Relaxed point defects in Na7Li (Fm-3m)

Each is one defect in a periodic cell, named by the atoms that it adds and removes. Nearby atoms may have rearranged, and its site needn't be the most stable one. Unless it was free, the lattice is the bulk crystal's, which may come from another functional.

One Na vacancy (Li6Na41), relaxed in r2SCAN:
47
Lattice="10.4466 -5.2233 5.2233 0 10.4466 -10.4466 -15.6699 10.4466 5.2233" pbc="T T T"
Na 0.001 7.87 -7.87
Na -2.577 10.446 -7.869
Na 0 5.223 -5.223
Li 5.205 5.223 -5.223
Na -2.608 7.838 -5.228
Na 2.608 7.837 -5.229
Na -5.223 10.447 -5.223
Li -0.001 10.447 -5.206
Na -7.831 13.061 -5.218
Na -10.447 15.67 -5.223
Na -13.093 18.316 -5.222
Na -0.001 2.576 -2.576
Na 5.223 2.612 -2.612
Na -2.608 5.218 -2.61
Na 2.608 5.219 -2.609
Na 0 7.835 -2.612
Na 5.228 7.831 -2.616
Na -7.835 10.447 -2.612
Na -2.615 10.452 -2.609
Na -10.442 13.062 -2.608
Na -5.223 13.093 -2.577
Na -13.061 15.675 -2.614
Na -7.8 15.671 -2.577
Li 5.241 0 0
Na 2.577 2.578 0
Na -5.223 5.223 0
Li 0.001 5.24 0.001
Na -2.612 7.835 0
Na -10.447 10.447 0
Li -5.224 10.43 -0.001
Na -7.8 13.092 0
Na 5.223 -2.612 2.612
Na 2.577 -0.001 2.577
Na 0 2.577 2.577
Na 5.219 2.608 2.608
Na -7.835 5.223 2.612
Na -2.608 5.218 2.609
Na -10.451 7.838 2.616
Na -5.223 7.835 2.612
Na -13.093 10.447 2.646
Na -7.832 10.451 2.609
Na 7.869 -2.647 5.222
Na -2.612 2.612 5.223
Na 2.608 2.609 5.218
Li -5.223 5.223 5.206
Na -7.832 7.833 5.229
Na -2.615 7.832 5.228

One Li vacancy (Li5Na42), relaxed in r2SCAN:
47
Lattice="10.4466 -5.2233 5.2233 0 10.4466 -10.4466 -15.6699 10.4466 5.2233" pbc="T T T"
Na 0 7.861 -7.809
Na -5.223 13.058 -7.835
Na -0.001 5.224 -5.206
Li 5.223 5.223 -5.223
Na -2.612 7.835 -5.223
Na 2.607 7.831 -5.229
Li 0 10.447 -5.223
Na -7.831 13.056 -5.217
Na -2.616 13.055 -5.219
Na -10.429 15.67 -5.223
Na -13.032 18.308 -5.224
Na 0 2.612 -2.612
Na -2.616 5.229 -2.608
Na 2.612 5.223 -2.612
Na 7.84 5.217 -2.615
Na -0.004 7.839 -2.607
Na -2.585 10.447 -2.638
Na -10.447 13.058 -2.612
Na -5.224 13.083 -2.636
Na -13.032 15.668 -2.586
Na -7.831 15.664 -2.609
Na -10.451 18.277 -2.616
Na 0.001 0.017 0.001
Li 5.223 0 0
Na -2.612 2.612 0
Na 2.616 2.615 0.006
Li 0 5.223 0
Na 5.224 5.223 -0.017
Na -2.585 7.809 0.002
Na -7.861 13.084 -0.002
Na 2.612 0 2.612
Na 0.004 2.617 2.616
Na 5.223 2.585 2.585
Na -7.831 5.228 2.608
Na -2.616 5.229 2.609
Na 2.585 5.225 2.586
Na -10.447 7.835 2.612
Na -5.223 7.81 2.636
Na -7.861 10.446 2.638
Na -10.442 13.054 2.607
Na 5.223 -0.017 5.223
Na 2.585 2.585 5.224
Li -5.223 5.223 5.223
Na -0.018 5.223 5.223
Na -7.831 7.838 5.219
Na -2.616 7.837 5.217
Na -2.616 5.219 7.838
